Relaxed structures: Fm-3m YP(100) on Fm-3m ZrN(100)

5 cells of YP(100) on 8 of ZrN(100), with [031] along [001]; the film is strained by +2.2% and +2.2% in the plane and −0.3% along its normal. The learned potential PET-MAD placed the film on the substrate, for up to three pairs of terminations. DFT then relaxed up to 6 Å on each side of the interface, with the rest of the substrate held and the rest of the film rigid, and the same atoms of each slab alone.

The interface (48 N, 25 P, 25 Y and 48 Zr atoms), relaxed in r2SCAN+rVV10:
146
Lattice="6.4773 6.4773 0 -6.4773 6.4773 0 0 0 40.32" pbc="T T F"
N -3.234 3.24 7.295
N 0.004 3.24 7.295
N -6.473 6.478 7.295
N -3.234 6.478 7.295
N 0.004 6.478 7.295
N 3.243 6.478 7.295
N -3.234 9.717 7.295
N 0.004 9.717 7.295
Zr -1.618 1.62 7.499
Zr 1.621 1.62 7.499
Zr -4.856 4.858 7.499
Zr -1.618 4.858 7.499
Zr 1.621 4.858 7.499
Zr 4.86 4.858 7.499
Zr -1.618 8.097 7.499
Zr 1.621 8.097 7.499
N -1.617 1.619 9.65
Zr -0.001 3.237 9.683
Zr 3.238 3.237 9.683
N -4.856 4.857 9.65
N -1.617 4.857 9.65
N 1.621 4.857 9.65
Zr -3.239 6.476 9.683
Zr 0 6.476 9.683
Zr 3.238 6.476 9.683
Zr 6.477 6.476 9.683
N -4.856 8.096 9.65
N -1.617 8.096 9.65
N 1.621 8.096 9.65
Zr -0.001 9.715 9.683
Zr 3.238 9.715 9.683
N -1.617 11.335 9.65
N 0 0 11.96
Zr -1.619 1.619 11.96
Zr 1.619 1.619 11.96
N -3.239 3.239 11.96
N 0 3.239 11.96
N 3.239 3.239 11.96
Zr -4.858 4.858 11.96
Zr -1.619 4.858 11.96
Zr 1.619 4.858 11.96
Zr 4.858 4.858 11.96
N -3.239 6.477 11.96
N 0 6.477 11.96
N 3.239 6.477 11.96
Zr -1.619 8.097 11.96
Zr 1.619 8.097 11.96
N 0 9.716 11.96
Zr 0 0 14.25
N -1.619 1.619 14.25
N 1.619 1.619 14.25
Zr -3.239 3.239 14.25
Zr 0 3.239 14.25
Zr 3.239 3.239 14.25
N -4.858 4.858 14.25
N -1.619 4.858 14.25
N 1.619 4.858 14.25
N 4.858 4.858 14.25
Zr -3.239 6.477 14.25
Zr 0 6.477 14.25
Zr 3.239 6.477 14.25
N -1.619 8.097 14.25
N 1.619 8.097 14.25
Zr 0 9.716 14.25
Zr -1.566 1.651 16.478
Zr 1.638 4.817 16.525
Zr -4.886 4.908 16.522
Zr -1.637 4.898 16.524
Zr 1.566 8.065 16.478
Zr -1.593 11.286 16.523
N -0.005 0.019 16.623
N -0.005 3.261 16.629
N 0.005 6.455 16.628
N 3.255 6.482 16.563
Zr -4.824 8.125 16.576
Zr -1.654 8.068 16.576
N 0.004 9.696 16.622
N 3.222 9.712 16.563
N -3.265 6.473 16.659
N -3.212 9.72 16.659
N -1.643 1.68 18.674
Zr 3.306 6.518 18.692
N 1.643 8.036 18.674
Zr 3.171 9.676 18.691
Zr -0.056 0.065 18.838
N -1.705 4.838 18.767
N 1.705 4.878 18.768
Zr 0.055 9.65 18.836
N -1.565 11.35 18.77
N 1.564 11.32 18.77
Zr -0.05 3.309 18.852
Zr 0.05 6.407 18.851
N 1.595 1.69 18.978
Zr -3.297 6.425 18.995
N -1.596 8.024 18.977
Zr -3.181 9.767 18.995
P 0 4.853 21.525
P 5.181 7.327 21.585
P 1.296 8.857 21.586
Y 1.328 2.108 21.725
P -3.792 6.12 21.684
Y -1.327 7.599 21.726
P -2.684 10.065 21.685
Y -2.512 3.594 21.904
Y 2.512 6.111 21.903
Y 0.001 11.331 21.911
P 1.285 2.254 24.506
P -2.575 3.548 24.544
Y 0 4.853 24.536
P 2.576 6.158 24.543
Y 5.207 7.435 24.549
P -1.284 7.452 24.507
Y 1.271 8.748 24.55
Y -3.861 6.181 24.551
Y -2.615 10.002 24.551
P 0 11.33 24.561
Y 1.296 2.262 27.346
Y -2.59 3.557 27.346
P 0.001 4.853 27.346
P -3.886 6.148 27.346
Y 2.591 6.148 27.346
Y -1.295 7.444 27.346
P 5.182 7.444 27.346
P 1.296 8.739 27.346
P -2.59 10.035 27.346
Y 0.001 11.33 27.346
P 1.293 2.265 30.152
P -2.594 3.561 30.152
Y 0.002 4.856 30.182
Y -3.884 6.152 30.182
P 2.588 6.152 30.152
P -1.298 7.447 30.152
Y 5.184 7.447 30.182
Y 1.297 8.742 30.182
Y -2.589 10.038 30.182
P -0.003 11.334 30.152
Y 1.296 2.267 32.889
Y -2.59 3.562 32.889
Y 2.592 6.153 32.889
Y -1.295 7.448 32.889
Y 0.001 11.335 32.889
P 0.002 4.857 33.008
P -3.884 6.153 33.008
P 5.184 7.448 33.008
P 1.298 8.743 33.008
P -2.589 10.039 33.008

The strained slab of Fm-3m YP(100) alone (25 P and 25 Y atoms), relaxed in r2SCAN+rVV10:
50
Lattice="6.4773 6.4773 0 -6.4773 6.4773 0 0 0 25.6" pbc="T T F"
P 0.003 4.849 7.135
P -3.883 6.145 7.135
P 5.185 7.44 7.135
P 1.299 8.736 7.135
P -2.587 10.031 7.135
Y 1.299 2.259 7.258
Y -2.587 3.554 7.258
Y 2.594 6.145 7.258
Y -1.292 7.44 7.258
Y 0.003 11.327 7.258
P 1.299 2.258 9.99
P -2.587 3.553 9.99
Y 0.004 4.848 9.972
Y -3.882 6.144 9.972
P 2.595 6.144 9.99
P -1.292 7.439 9.99
Y 5.186 7.439 9.972
Y 1.3 8.735 9.972
Y -2.587 10.03 9.972
P 0.004 11.326 9.99
Y 1.3 2.256 12.801
Y -2.587 3.552 12.801
P 0.004 4.847 12.801
P -3.882 6.143 12.801
Y 2.595 6.143 12.801
Y -1.291 7.438 12.801
P 5.186 7.438 12.801
P 1.3 8.734 12.801
P -2.587 10.029 12.801
Y 0.004 11.325 12.801
P 1.296 2.26 15.607
P -2.59 3.555 15.607
Y 0.005 4.85 15.637
Y -3.881 6.146 15.637
P 2.592 6.146 15.607
P -1.295 7.441 15.607
Y 5.187 7.441 15.637
Y 1.301 8.737 15.637
Y -2.586 10.032 15.637
P 0.001 11.328 15.607
Y 1.3 2.261 18.344
Y -2.586 3.556 18.344
Y 2.595 6.147 18.344
Y -1.291 7.443 18.344
Y 0.004 11.329 18.344
P 0.006 4.851 18.463
P -3.881 6.147 18.463
P 5.188 7.442 18.463
P 1.301 8.738 18.463
P -2.585 10.033 18.463
